Relaxed structures from a DFT study of Cl on Te's site in free-standing monolayer GaTe

They can include metastable forms and reference structures, such as a clean host or a free molecule. Learned potentials proposed many of the starting structures, and made any amorphous part.

A slab (ClGa72Te71, net moment 1 μB), relaxed in HSE06:
144
Lattice="24.5458 0 0 -12.2729 21.2573 0 0 0 21" pbc="T T F"
Te 4.158 2.334 7.951
Te 6.148 5.911 8.04
Te 2.055 5.976 7.951
Te 0.06 2.397 8.052
Te 8.206 2.363 8.051
Te 12.286 2.36 8.056
Te 16.369 2.359 8.066
Te 20.457 2.352 8.076
Te -2.038 5.89 8.1
Te 10.243 5.911 8.052
Te 14.331 5.908 8.072
Te 18.42 5.906 8.088
Te -4.087 9.434 8.102
Te -0.006 9.445 8.076
Te 4.104 9.468 8.052
Te 8.195 9.459 8.052
Te 12.287 9.456 8.072
Te 16.374 9.45 8.09
Te -6.139 12.989 8.103
Te -2.053 12.986 8.084
Te 2.039 12.989 8.068
Te 6.141 13.003 8.057
Te 10.237 13 8.073
Te 14.326 12.998 8.09
Te -8.192 16.544 8.102
Te -4.099 16.528 8.084
Te -0.009 16.528 8.074
Te 4.083 16.529 8.067
Te 8.182 16.539 8.067
Te 12.279 16.542 8.089
Te -10.237 20.091 8.1
Te -6.141 20.072 8.075
Te -2.049 20.071 8.068
Te 2.038 20.071 8.066
Te 6.125 20.069 8.068
Te 10.221 20.082 8.076
Ga 4.1 0.039 9.311
Ga 8.181 0.007 9.314
Ga 12.267 0.001 9.316
Ga -0.011 0.056 9.287
Ga -2.002 3.505 9.285
Ga 6.139 3.538 9.278
Ga 10.243 3.548 9.306
Ga 14.322 3.542 9.317
Ga 18.407 3.54 9.326
Ga 2.184 3.622 9.253
Ga 0.039 7.074 9.311
Ga 4.088 7.09 9.279
Ga 8.191 7.091 9.297
Ga 12.28 7.09 9.317
Ga 16.37 7.086 9.336
Ga -2.039 10.627 9.341
Ga 2.051 10.624 9.315
Ga 6.148 10.639 9.308
Ga 10.235 10.633 9.317
Ga 14.325 10.633 9.337
Ga -4.089 14.172 9.345
Ga -0.003 14.167 9.329
Ga 4.089 14.165 9.317
Ga 8.183 14.175 9.317
Ga 12.276 14.177 9.337
Ga -6.135 17.721 9.34
Ga -2.051 17.713 9.328
Ga 2.038 17.71 9.321
Ga 6.128 17.706 9.319
Ga 10.224 17.714 9.327
Ga 8.165 21.247 9.323
Ga 4.08 21.254 9.318
Ga -4.08 7.072 9.354
Ga -6.13 10.624 9.352
Ga -8.183 14.18 9.352
Ga -10.234 17.731 9.355
Ga 6.133 3.544 11.735
Ga 22.375 3.494 11.737
Ga 2.076 3.557 11.726
Ga 4.09 7.08 11.736
Ga 8.191 7.091 11.749
Ga 12.168 21.181 11.739
Ga 8.174 0.013 11.767
Ga 12.259 0.002 11.769
Ga 4.088 0.065 11.768
Ga 10.238 3.546 11.758
Ga 14.308 3.541 11.769
Ga 18.371 3.536 11.778
Ga -4.068 7.046 11.808
Ga 0.055 7.049 11.768
Ga 12.277 7.089 11.77
Ga 16.368 7.086 11.789
Ga -6.126 10.617 11.805
Ga -2.034 10.616 11.792
Ga 2.053 10.614 11.768
Ga 6.144 10.635 11.759
Ga 10.232 10.631 11.77
Ga 14.324 10.632 11.79
Ga -8.187 14.187 11.805
Ga -4.089 14.172 11.797
Ga -0.003 14.163 11.781
Ga 4.086 14.158 11.77
Ga 8.176 14.164 11.77
Ga 12.275 14.176 11.789
Ga -6.141 17.73 11.791
Ga -2.054 17.715 11.781
Ga 2.033 17.707 11.773
Ga 6.118 17.697 11.771
Ga 10.203 17.686 11.779
Ga -10.25 17.756 11.809
Ga 4.066 21.249 11.771
Ga 8.136 21.23 11.776
Cl -0.486 2.083 12.809
Te 20.394 2.332 13.044
Te 4.122 2.397 13.039
Te 8.191 2.379 12.999
Te 12.272 2.362 13.023
Te 16.34 2.352 13.03
Te -1.987 5.821 13.025
Te 2.09 5.91 13.038
Te 6.143 5.908 12.981
Te 10.23 5.909 13.012
Te 14.318 5.901 13.027
Te 18.409 5.889 13.045
Te -4.072 9.42 13.049
Te 0.012 9.418 13.021
Te 4.109 9.445 13
Te 8.187 9.448 13.012
Te 12.274 9.449 13.028
Te 16.365 9.444 13.047
Te -6.136 12.991 13.049
Te -2.043 12.982 13.043
Te 2.043 12.976 13.024
Te 6.136 12.989 13.024
Te 10.224 12.992 13.027
Te 14.316 12.994 13.048
Te -4.097 16.539 13.043
Te -0.009 16.528 13.03
Te 4.076 16.52 13.024
Te 8.161 16.518 13.031
Te 12.26 16.542 13.045
Te -8.197 16.565 13.049
Te 10.172 20.04 13.044
Te -6.155 20.1 13.02
Te -2.059 20.082 13.023
Te 2.026 20.07 13.024
Te 6.101 20.056 13.03
Te -10.27 20.17 13.025

A slab (ClGa72Te71, charge -1), relaxed in r2SCAN+rVV10:
144
Lattice="24.3866 0 0 -12.1933 21.1194 0 0 0 21" pbc="T T F"
Te 0.002 2.29 7.663
Te -2.005 5.918 7.664
Te 2.006 5.923 7.657
Te -4.06 9.406 7.745
Te 4.061 9.409 7.741
Te 0 9.455 7.721
Te 4.023 2.337 7.777
Te 20.366 2.337 7.785
Te 8.098 2.353 7.818
Te 12.194 2.357 7.827
Te 16.29 2.352 7.818
Te 10.154 5.849 7.801
Te 14.235 5.848 7.802
Te 6.079 5.851 7.764
Te 18.31 5.85 7.766
Te 8.123 9.367 7.772
Te 12.194 9.36 7.786
Te 16.266 9.366 7.774
Te -6.096 12.915 7.768
Te 6.097 12.916 7.765
Te 10.16 12.883 7.782
Te 14.229 12.883 7.782
Te -2.039 12.959 7.756
Te 2.038 12.96 7.755
Te -8.136 16.43 7.787
Te 8.136 16.43 7.785
Te 12.194 16.396 7.782
Te -4.081 16.463 7.797
Te -0.001 16.468 7.786
Te 4.081 16.463 7.795
Te -6.128 19.961 7.796
Te -2.043 19.973 7.802
Te 2.043 19.973 7.802
Te 6.127 19.961 7.796
Te -10.235 19.959 7.934
Te 10.234 19.959 7.932
Ga -1.965 3.568 8.992
Ga 1.972 3.574 8.984
Ga -4.02 7.037 8.978
Ga 4.022 7.04 8.973
Ga 8.101 7.019 9.035
Ga 16.288 7.017 9.037
Ga 0.001 7.09 8.965
Ga 10.154 10.533 9.034
Ga 14.234 10.533 9.035
Ga -6.088 10.559 9.017
Ga -2.032 10.6 8.994
Ga 2.033 10.601 8.992
Ga 6.089 10.561 9.014
Ga -8.129 14.076 9.033
Ga -4.074 14.107 9.03
Ga 0 14.114 9.024
Ga 4.075 14.107 9.028
Ga 8.13 14.076 9.031
Ga 12.194 14.054 9.041
Ga 4.042 0.013 9.086
Ga 8.099 0.004 9.064
Ga 12.193 0.006 9.066
Ga 16.287 0.003 9.065
Ga 20.344 0.01 9.09
Ga 6.028 3.51 9.053
Ga 10.137 3.509 9.074
Ga 14.251 3.508 9.075
Ga 18.358 3.51 9.057
Ga 12.194 7.015 9.052
Ga -6.122 17.624 9.061
Ga -2.04 17.627 9.051
Ga 2.039 17.627 9.051
Ga 6.122 17.624 9.059
Ga 10.176 17.563 9.07
Ga 14.21 17.564 9.072
Ga -0.001 0.151 9.242
Ga -1.309 3.647 11.358
Ga 1.332 3.652 11.352
Ga -3.999 7.019 11.406
Ga 4.003 7.025 11.401
Ga 0.002 7.154 11.406
Ga -6.074 10.542 11.442
Ga 6.076 10.544 11.439
Ga -2.036 10.612 11.419
Ga 2.037 10.612 11.418
Ga 3.989 0.04 11.509
Ga 8.085 0.01 11.491
Ga 12.193 0.009 11.492
Ga 16.3 0.009 11.492
Ga 20.395 0.039 11.512
Ga 5.859 3.49 11.478
Ga 10.1 3.506 11.502
Ga 14.287 3.504 11.502
Ga 18.527 3.487 11.481
Ga 8.083 7.002 11.461
Ga 12.195 7.006 11.479
Ga 16.306 7.001 11.463
Ga 10.149 10.517 11.46
Ga 14.239 10.517 11.461
Ga 8.114 14.044 11.457
Ga 12.194 14.028 11.468
Ga 16.272 14.045 11.459
Ga -4.077 14.11 11.455
Ga -0.001 14.115 11.45
Ga 4.076 14.11 11.453
Ga 10.154 17.495 11.485
Ga 14.229 17.499 11.488
Ga -6.132 17.634 11.49
Ga -2.042 17.631 11.478
Ga 2.04 17.63 11.477
Ga 6.131 17.634 11.488
Ga 12.188 21.056 11.72
Te 3.665 2.426 12.598
Te 20.72 2.424 12.599
Te 7.998 2.363 12.719
Te 12.193 2.358 12.737
Te 16.386 2.361 12.721
Te -1.957 5.91 12.672
Te 1.966 5.915 12.67
Te 6.018 5.86 12.696
Te 10.135 5.862 12.733
Te 14.253 5.861 12.734
Te 18.37 5.858 12.7
Te -4.031 9.377 12.671
Te 4.034 9.38 12.669
Te 8.1 9.36 12.706
Te 12.194 9.361 12.721
Te 16.287 9.359 12.708
Te 0.001 9.479 12.677
Te -6.08 12.882 12.711
Te -2.039 12.946 12.701
Te 2.039 12.946 12.7
Te 6.08 12.882 12.709
Te 10.148 12.862 12.714
Te 14.238 12.862 12.715
Te -8.111 16.365 12.746
Te 8.109 16.362 12.744
Te -4.081 16.454 12.722
Te -0.001 16.454 12.723
Te 4.079 16.453 12.72
Te -2.05 19.973 12.742
Te 2.048 19.972 12.742
Te 12.192 16.344 12.757
Te -10.118 19.799 12.767
Te 10.114 19.792 12.768
Te -6.14 19.981 12.757
Te 6.138 19.978 12.758
Cl -0.017 1.516 13.343

A slab (ClGa72Te71, charge -1), relaxed in r2SCAN+rVV10:
144
Lattice="24.3866 0 0 -12.1933 21.1194 0 0 0 21" pbc="T T F"
Te 0 2.444 7.845
Te -2.049 5.922 8.045
Te 2.049 5.922 8.046
Te -10.163 19.938 8.022
Te 10.165 19.94 8.022
Te 4.069 2.332 8.095
Te 8.125 2.341 8.135
Te 12.193 2.344 8.149
Te 16.262 2.341 8.134
Te 20.317 2.333 8.094
Te 6.104 5.868 8.116
Te 10.163 5.862 8.145
Te 14.223 5.862 8.144
Te 18.282 5.868 8.116
Te -4.076 9.407 8.114
Te 0 9.428 8.088
Te 4.076 9.407 8.113
Te 8.136 9.389 8.146
Te 16.251 9.39 8.146
Te -2.04 12.925 8.129
Te 2.04 12.925 8.129
Te 6.11 12.915 8.149
Te 0 16.433 8.133
Te 4.078 16.432 8.149
Te -6.093 19.931 8.137
Te -2.032 19.945 8.133
Te 2.032 19.945 8.132
Te 6.093 19.931 8.135
Te 12.193 9.388 8.158
Te -6.11 12.916 8.15
Te 10.164 12.912 8.171
Te 14.223 12.912 8.172
Te -8.174 16.442 8.191
Te -4.079 16.432 8.151
Te 8.168 16.438 8.186
Te 12.193 16.429 8.203
Ga -1.972 3.529 9.197
Ga 1.972 3.529 9.198
Ga 0 7.066 9.306
Ga -8.186 21.074 9.342
Ga 8.187 21.075 9.341
Ga 0.001 0.15 9.38
Ga 6.076 3.514 9.37
Ga 10.152 3.512 9.399
Ga 14.235 3.512 9.399
Ga 18.31 3.515 9.369
Ga 8.126 7.039 9.392
Ga 12.193 7.038 9.405
Ga 16.26 7.039 9.391
Ga -4.068 7.055 9.352
Ga 4.068 7.055 9.353
Ga -6.1 10.57 9.394
Ga -2.037 10.574 9.367
Ga 2.037 10.574 9.367
Ga 6.1 10.57 9.394
Ga 10.161 10.568 9.416
Ga 14.225 10.569 9.416
Ga -8.134 14.109 9.425
Ga -4.075 14.088 9.4
Ga 0 14.088 9.386
Ga 4.076 14.088 9.399
Ga 8.134 14.106 9.425
Ga 12.193 14.089 9.441
Ga -6.132 17.588 9.413
Ga -2.038 17.599 9.394
Ga 2.038 17.599 9.393
Ga 6.13 17.589 9.412
Ga -4.074 21.105 9.391
Ga 0 21.107 9.396
Ga 4.074 21.105 9.39
Ga 10.24 17.713 9.473
Ga 14.135 17.719 9.484
Ga 12.195 19.66 11.235
Ga -2.002 3.559 11.63
Ga 2.001 3.558 11.631
Ga 0 7.062 11.733
Ga 6.039 3.505 11.796
Ga 10.14 3.508 11.826
Ga 14.247 3.508 11.825
Ga 18.347 3.506 11.795
Ga -4.058 7.029 11.778
Ga 4.058 7.029 11.779
Ga 8.119 7.028 11.818
Ga 12.193 7.03 11.831
Ga 16.267 7.028 11.817
Ga -6.085 10.544 11.818
Ga 6.085 10.544 11.818
Ga -2.033 10.564 11.793
Ga 2.034 10.563 11.793
Ga 10.158 10.557 11.841
Ga 14.229 10.558 11.842
Ga -4.069 14.081 11.827
Ga 0 14.082 11.812
Ga 4.07 14.082 11.826
Ga -6.109 17.59 11.842
Ga -2.031 17.598 11.819
Ga 2.033 17.598 11.819
Ga 6.113 17.59 11.841
Ga -8.214 21.053 11.773
Ga -4.081 21.101 11.815
Ga 0 21.107 11.822
Ga 4.081 21.101 11.814
Ga 8.215 21.054 11.771
Ga -8.112 14.069 11.851
Ga 8.113 14.071 11.851
Ga 12.193 14.082 11.865
Ga -10.116 17.614 11.913
Ga 10.124 17.62 11.903
Cl -0.001 2.575 12.54
Te 3.939 2.335 12.98
Te 20.447 2.335 12.979
Te -1.999 5.839 12.99
Te 1.999 5.839 12.99
Te 0 9.378 13.035
Te 8.083 2.339 13.064
Te 12.194 2.341 13.073
Te 16.304 2.339 13.063
Te 6.071 5.852 13.057
Te 10.152 5.856 13.08
Te 14.235 5.856 13.08
Te 18.315 5.852 13.056
Te -4.043 9.36 13.057
Te 4.043 9.361 13.058
Te 8.116 9.369 13.081
Te 12.193 9.372 13.093
Te 16.271 9.369 13.082
Te -6.076 12.872 13.092
Te -2.028 12.899 13.067
Te 2.028 12.899 13.067
Te 6.077 12.874 13.091
Te 10.152 12.891 13.109
Te 14.235 12.891 13.11
Te -4.052 16.428 13.084
Te 0.001 16.424 13.076
Te 4.054 16.428 13.083
Te 8.071 16.371 13.15
Te 12.193 16.42 13.111
Te -2.036 19.946 13.079
Te 2.037 19.946 13.079
Te -10.165 19.967 13.136
Te -6.124 19.964 13.057
Te 6.125 19.964 13.055
Te 10.164 19.967 13.135
Te -8.064 16.368 13.155

A slab (ClGa72Te71, charge -1), relaxed in r2SCAN+rVV10:
144
Lattice="24.3866 0 0 -12.1933 21.1194 0 0 0 21" pbc="T T F"
Te 4.1 2.292 7.664
Te 8.145 2.331 7.749
Te -0.048 2.372 7.674
Te -10.107 19.943 7.679
Te -6.041 19.912 7.732
Te 12.2 2.341 7.772
Te 16.262 2.348 7.793
Te 2.003 5.832 7.783
Te 6.073 5.856 7.772
Te 10.14 5.869 7.778
Te 14.204 5.875 7.789
Te 18.262 5.879 7.789
Te -0.003 9.349 7.803
Te -4.066 9.376 7.793
Te 4.054 9.354 7.825
Te 8.109 9.388 7.807
Te 12.17 9.4 7.794
Te 16.237 9.4 7.789
Te -6.091 12.902 7.775
Te -2.01 12.872 7.802
Te 2.05 12.882 7.808
Te 6.106 12.902 7.835
Te 10.149 12.923 7.812
Te 14.21 12.924 7.783
Te -8.113 16.421 7.756
Te -4.025 16.394 7.765
Te 0.035 16.404 7.794
Te 4.093 16.421 7.811
Te 8.15 16.453 7.832
Te 12.186 16.453 7.78
Te -1.984 19.924 7.763
Te 2.072 19.941 7.804
Te 6.124 19.963 7.806
Te 10.174 19.989 7.801
Te 20.364 2.399 7.936
Te -2.058 5.791 7.942
Ga 0.072 0.031 9.008
Ga 2.05 3.438 8.988
Ga 6.073 3.481 8.982
Ga 10.157 3.512 9.021
Ga 14.222 3.521 9.038
Ga 8.096 7.025 9.041
Ga 12.165 7.046 9.041
Ga 16.235 7.052 9.047
Ga 14.205 10.58 9.043
Ga 18.285 10.56 9.039
Ga -8.126 14.087 9.026
Ga -4.048 14.056 9.036
Ga 12.187 14.117 9.048
Ga -10.145 17.638 8.992
Ga -6.064 17.579 9.004
Ga -2.004 17.582 9.031
Ga -8.088 21.094 8.978
Ga -4.03 21.099 9.001
Ga 0.028 21.114 9.036
Ga 16.291 0.008 9.069
Ga 20.338 0.013 9.102
Ga 18.263 3.548 9.079
Ga 0 7.011 9.094
Ga 4.021 6.982 9.061
Ga 20.282 7.042 9.078
Ga -2.025 10.523 9.065
Ga 2.02 10.531 9.069
Ga 6.075 10.544 9.081
Ga 10.139 10.571 9.06
Ga 0.019 14.057 9.057
Ga 4.069 14.076 9.074
Ga 8.13 14.107 9.085
Ga 2.058 17.591 9.059
Ga 6.112 17.623 9.076
Ga 10.185 17.663 9.075
Ga -1.91 3.437 9.245
Ga 0.478 0.572 11.367
Ga 1.808 2.85 11.357
Ga 6.054 3.472 11.409
Ga 10.137 3.509 11.446
Ga -6.055 17.57 11.429
Ga -10.149 17.666 11.419
Ga -8.03 21.062 11.419
Ga -4.017 21.097 11.426
Ga 16.304 0.01 11.499
Ga 20.39 0.045 11.524
Ga 14.187 3.524 11.464
Ga 18.195 3.563 11.495
Ga 3.917 6.847 11.485
Ga -0.005 6.95 11.516
Ga 8.072 7.018 11.467
Ga 12.148 7.049 11.467
Ga 16.213 7.066 11.474
Ga 20.236 7.091 11.494
Ga -2.021 10.509 11.494
Ga 2.019 10.515 11.496
Ga 6.053 10.514 11.508
Ga 10.131 10.576 11.487
Ga 14.195 10.593 11.469
Ga 18.267 10.588 11.465
Ga -8.134 14.108 11.451
Ga -4.045 14.052 11.461
Ga 0.022 14.053 11.483
Ga 4.071 14.074 11.5
Ga 8.145 14.14 11.512
Ga 12.182 14.141 11.474
Ga -2.003 17.581 11.458
Ga 2.063 17.59 11.486
Ga 6.124 17.631 11.504
Ga 10.251 17.825 11.499
Ga 0.032 21.114 11.462
Ga 22.289 3.546 11.721
Te 1.899 5.48 12.61
Te 10.425 20.257 12.611
Te 4.077 2.263 12.683
Te 8.109 2.323 12.677
Te 12.164 2.344 12.717
Te 6.051 5.801 12.703
Te 10.122 5.854 12.713
Te 14.18 5.877 12.72
Te 4.013 9.264 12.724
Te 8.11 9.364 12.741
Te 12.17 9.398 12.728
Te 16.225 9.419 12.721
Te -6.109 12.932 12.717
Te -2.017 12.875 12.727
Te 2.045 12.875 12.748
Te 6.104 12.899 12.746
Te 10.169 12.931 12.744
Te 14.216 12.945 12.717
Te -4.034 16.399 12.708
Te 0.022 16.409 12.729
Te -8.121 16.46 12.682
Te 8.204 16.529 12.732
Te 12.225 16.499 12.715
Te -6.016 19.901 12.688
Te -1.995 19.931 12.708
Te 2.061 19.944 12.729
Te -10.088 19.991 12.688
Te 16.19 2.36 12.753
Te 20.162 2.382 12.78
Te 18.217 5.906 12.764
Te -2.139 5.974 12.775
Te 0.008 9.328 12.76
Te -4.109 9.431 12.751
Te 4.092 16.425 12.752
Te 6.143 19.965 12.77
Cl -0.737 2.734 13.336

A slab (ClGa72Te71, charge -1), relaxed in HSE06:
144
Lattice="24.5458 0 0 -12.2729 21.2573 0 0 0 21" pbc="T T F"
Te 0.001 2.29 7.69
Te -2.017 5.955 7.674
Te 2.018 5.957 7.67
Te -4.086 9.464 7.745
Te 0 9.511 7.725
Te 4.086 9.466 7.743
Te 4.047 2.351 7.787
Te 8.149 2.367 7.823
Te 12.273 2.37 7.83
Te 16.398 2.366 7.825
Te 20.5 2.351 7.791
Te 6.117 5.886 7.771
Te 10.219 5.883 7.804
Te 14.328 5.883 7.805
Te 18.43 5.885 7.773
Te 8.175 9.424 7.771
Te 12.273 9.416 7.784
Te 16.372 9.423 7.772
Te -6.135 12.995 7.763
Te -2.051 13.04 7.753
Te 2.051 13.041 7.753
Te 6.135 12.996 7.762
Te 10.225 12.963 7.776
Te 14.321 12.962 7.776
Te -8.187 16.532 7.781
Te 8.186 16.533 7.781
Te 12.273 16.5 7.778
Te -4.107 16.568 7.792
Te 0 16.575 7.784
Te 4.106 16.569 7.793
Te -6.168 20.091 7.8
Te -2.057 20.103 7.803
Te 2.056 20.103 7.804
Te 6.167 20.091 7.801
Te -10.298 20.084 7.922
Te 10.297 20.084 7.923
Ga -1.981 3.589 8.996
Ga 1.984 3.592 8.991
Ga -4.048 7.083 8.977
Ga 0.001 7.135 8.97
Ga 4.049 7.084 8.974
Ga 8.154 7.062 9.03
Ga 12.273 7.058 9.046
Ga 16.393 7.061 9.032
Ga -6.128 10.626 9.007
Ga 6.128 10.627 9.005
Ga 10.22 10.598 9.024
Ga 14.326 10.598 9.024
Ga -2.046 10.668 8.987
Ga 2.046 10.668 8.986
Ga 12.273 14.142 9.026
Ga -4.101 14.196 9.017
Ga 0 14.204 9.013
Ga 4.101 14.196 9.017
Ga 8.183 14.164 9.018
Ga 16.363 14.163 9.019
Ga -6.161 17.735 9.049
Ga -2.053 17.74 9.042
Ga 2.053 17.74 9.042
Ga 4.063 0.008 9.084
Ga 8.153 0.002 9.061
Ga 12.273 0.004 9.062
Ga 16.393 0.001 9.062
Ga 20.482 0.007 9.086
Ga 6.067 3.53 9.055
Ga 10.203 3.528 9.071
Ga 14.343 3.528 9.072
Ga 18.479 3.53 9.058
Ga 6.161 17.735 9.051
Ga 10.24 17.675 9.058
Ga 14.305 17.675 9.057
Ga 0 0.118 9.238
Ga -1.328 3.697 11.387
Ga 1.343 3.699 11.385
Ga -4.027 7.071 11.43
Ga 4.03 7.074 11.427
Ga 0.001 7.201 11.436
Ga -2.05 10.68 11.437
Ga 2.05 10.681 11.437
Ga 4.01 0.039 11.531
Ga 8.138 0.009 11.513
Ga 12.272 0.007 11.513
Ga 16.407 0.009 11.515
Ga 20.534 0.038 11.534
Ga 5.9 3.511 11.505
Ga 10.167 3.525 11.524
Ga 14.379 3.524 11.525
Ga 18.646 3.508 11.508
Ga 8.136 7.047 11.482
Ga 16.411 7.046 11.483
Ga 12.273 7.05 11.498
Ga -6.116 10.612 11.457
Ga 6.117 10.613 11.456
Ga 10.215 10.585 11.475
Ga 14.332 10.584 11.476
Ga 8.168 14.134 11.47
Ga 12.273 14.116 11.478
Ga 16.378 14.134 11.471
Ga -4.103 14.2 11.469
Ga 0 14.206 11.466
Ga 4.102 14.2 11.469
Ga 10.217 17.609 11.499
Ga 14.327 17.61 11.499
Ga -6.17 17.745 11.504
Ga -2.055 17.743 11.494
Ga 2.054 17.743 11.494
Ga 6.169 17.744 11.505
Ga 12.269 21.153 11.739
Te 3.698 2.439 12.618
Te 20.848 2.438 12.619
Te 8.055 2.376 12.735
Te 16.489 2.375 12.737
Te 6.058 5.899 12.713
Te 10.201 5.899 12.746
Te 14.345 5.898 12.747
Te 18.488 5.898 12.714
Te -1.976 5.967 12.702
Te 1.981 5.969 12.7
Te -4.061 9.445 12.684
Te 4.062 9.446 12.683
Te 8.154 9.421 12.717
Te 12.273 9.421 12.729
Te 16.392 9.421 12.718
Te 0 9.545 12.692
Te 10.215 12.945 12.72
Te 14.33 12.945 12.72
Te -6.121 12.967 12.717
Te -2.052 13.03 12.709
Te 2.052 13.03 12.709
Te 6.121 12.967 12.716
Te -4.106 16.557 12.73
Te -0.001 16.559 12.731
Te 4.105 16.556 12.731
Te 12.272 2.37 12.753
Te 12.272 16.447 12.758
Te -8.163 16.466 12.751
Te 8.162 16.465 12.751
Te -10.177 19.914 12.786
Te 10.175 19.911 12.787
Te -6.181 20.105 12.765
Te -2.063 20.099 12.754
Te 2.061 20.098 12.754
Te 6.179 20.104 12.767
Cl -0.008 1.498 13.33

A slab (ClGa72Te71, charge -2, net moment 1 μB), relaxed in r2SCAN+rVV10:
144
Lattice="24.3866 0 0 -12.1933 21.1194 0 0 0 21" pbc="T T F"
Te 4.111 2.295 7.623
Te -0.037 2.369 7.65
Te -10.093 19.933 7.623
Te 8.142 2.341 7.704
Te 12.21 2.34 7.741
Te 1.998 5.857 7.722
Te 6.073 5.859 7.742
Te 10.138 5.872 7.736
Te 12.171 9.4 7.75
Te -6.083 12.895 7.741
Te 14.21 12.924 7.737
Te -8.118 16.419 7.705
Te -4.025 16.396 7.731
Te 12.188 16.452 7.744
Te -6.053 19.921 7.68
Te -1.986 19.927 7.73
Te 10.153 19.982 7.724
Te 16.268 2.352 7.755
Te 14.213 5.872 7.76
Te 18.268 5.879 7.754
Te -4.064 9.376 7.755
Te -0.001 9.353 7.769
Te 4.053 9.36 7.784
Te 8.115 9.387 7.772
Te 16.247 9.395 7.76
Te -2.017 12.881 7.757
Te 2.05 12.885 7.774
Te 6.098 12.906 7.778
Te 10.154 12.919 7.772
Te 0.028 16.411 7.751
Te 4.092 16.422 7.775
Te 8.146 16.45 7.786
Te 2.062 19.946 7.758
Te 6.126 19.964 7.771
Te 20.388 2.398 7.928
Te -2.044 5.783 7.928
Ga 6.073 3.48 8.947
Ga -10.139 17.641 8.949
Ga -8.095 21.1 8.933
Ga 0.065 0.005 8.974
Ga 16.286 0.007 9.031
Ga 2.062 3.462 8.973
Ga 10.156 3.511 8.984
Ga 14.231 3.518 9.006
Ga 18.273 3.547 9.047
Ga 4.011 6.986 9.021
Ga 8.099 7.025 9.005
Ga 12.166 7.046 9.004
Ga 16.246 7.047 9.016
Ga 20.291 7.041 9.047
Ga -2.025 10.532 9.03
Ga 2.022 10.533 9.032
Ga -6.092 10.556 9.007
Ga 6.074 10.552 9.038
Ga 10.145 10.569 9.021
Ga 14.206 10.581 9.004
Ga -8.124 14.089 8.985
Ga -4.047 14.06 9.001
Ga 0.013 14.063 9.018
Ga 4.071 14.075 9.034
Ga 8.124 14.103 9.04
Ga 12.192 14.114 9.006
Ga -6.074 17.59 8.959
Ga -2.007 17.585 8.994
Ga 2.053 17.597 9.019
Ga 6.115 17.622 9.034
Ga 10.181 17.673 9.023
Ga -4.044 21.105 8.959
Ga 0.026 21.114 9.001
Ga 20.349 0.001 9.063
Ga 0.013 7.016 9.061
Ga -1.872 3.427 9.235
Ga 0.408 0.568 11.357
Ga 1.747 2.885 11.356
Ga 6.044 3.471 11.376
Ga 10.137 3.509 11.415
Ga 14.197 3.52 11.433
Ga 3.916 6.859 11.449
Ga 8.076 7.018 11.431
Ga 12.149 7.05 11.434
Ga 16.222 7.06 11.444
Ga -6.111 10.584 11.434
Ga 10.138 10.573 11.448
Ga 14.195 10.594 11.435
Ga -8.132 14.107 11.416
Ga -4.046 14.06 11.427
Ga 0.013 14.06 11.45
Ga 12.185 14.137 11.432
Ga -6.07 17.582 11.39
Ga -2.008 17.586 11.422
Ga -10.145 17.671 11.378
Ga -8.055 21.077 11.376
Ga -4.035 21.105 11.39
Ga 0.027 21.114 11.427
Ga 16.293 0.009 11.466
Ga 20.388 0.024 11.487
Ga 18.205 3.562 11.466
Ga 0.012 6.971 11.485
Ga 20.243 7.092 11.466
Ga -2.023 10.525 11.465
Ga 2.022 10.52 11.459
Ga 6.055 10.527 11.47
Ga 4.072 14.075 11.46
Ga 8.136 14.132 11.472
Ga 2.056 17.598 11.45
Ga 6.126 17.628 11.461
Ga 10.243 17.819 11.451
Ga 22.324 3.537 11.714
Te 4.064 2.272 12.643
Te 8.101 2.333 12.648
Te 1.911 5.541 12.614
Te -8.131 16.458 12.649
Te -10.097 19.986 12.644
Te 10.383 20.215 12.616
Te 12.173 2.341 12.683
Te 16.195 2.362 12.728
Te 20.178 2.37 12.741
Te 6.053 5.805 12.662
Te 10.119 5.858 12.686
Te 14.186 5.874 12.684
Te 18.222 5.906 12.742
Te -2.123 5.979 12.74
Te 0.01 9.345 12.729
Te 4.019 9.271 12.683
Te -4.108 9.433 12.727
Te 8.115 9.367 12.698
Te 12.17 9.4 12.699
Te 16.231 9.417 12.684
Te -6.101 12.927 12.684
Te -2.027 12.892 12.705
Te 2.047 12.882 12.707
Te 6.093 12.907 12.725
Te 10.171 12.928 12.7
Te 14.212 12.947 12.687
Te -4.041 16.408 12.668
Te 0.015 16.418 12.698
Te 4.092 16.426 12.708
Te 8.205 16.523 12.686
Te 12.225 16.495 12.663
Te -6.041 19.915 12.651
Te -2.004 19.935 12.668
Te 2.047 19.948 12.706
Te 6.137 19.958 12.731
Cl -0.724 2.762 13.377
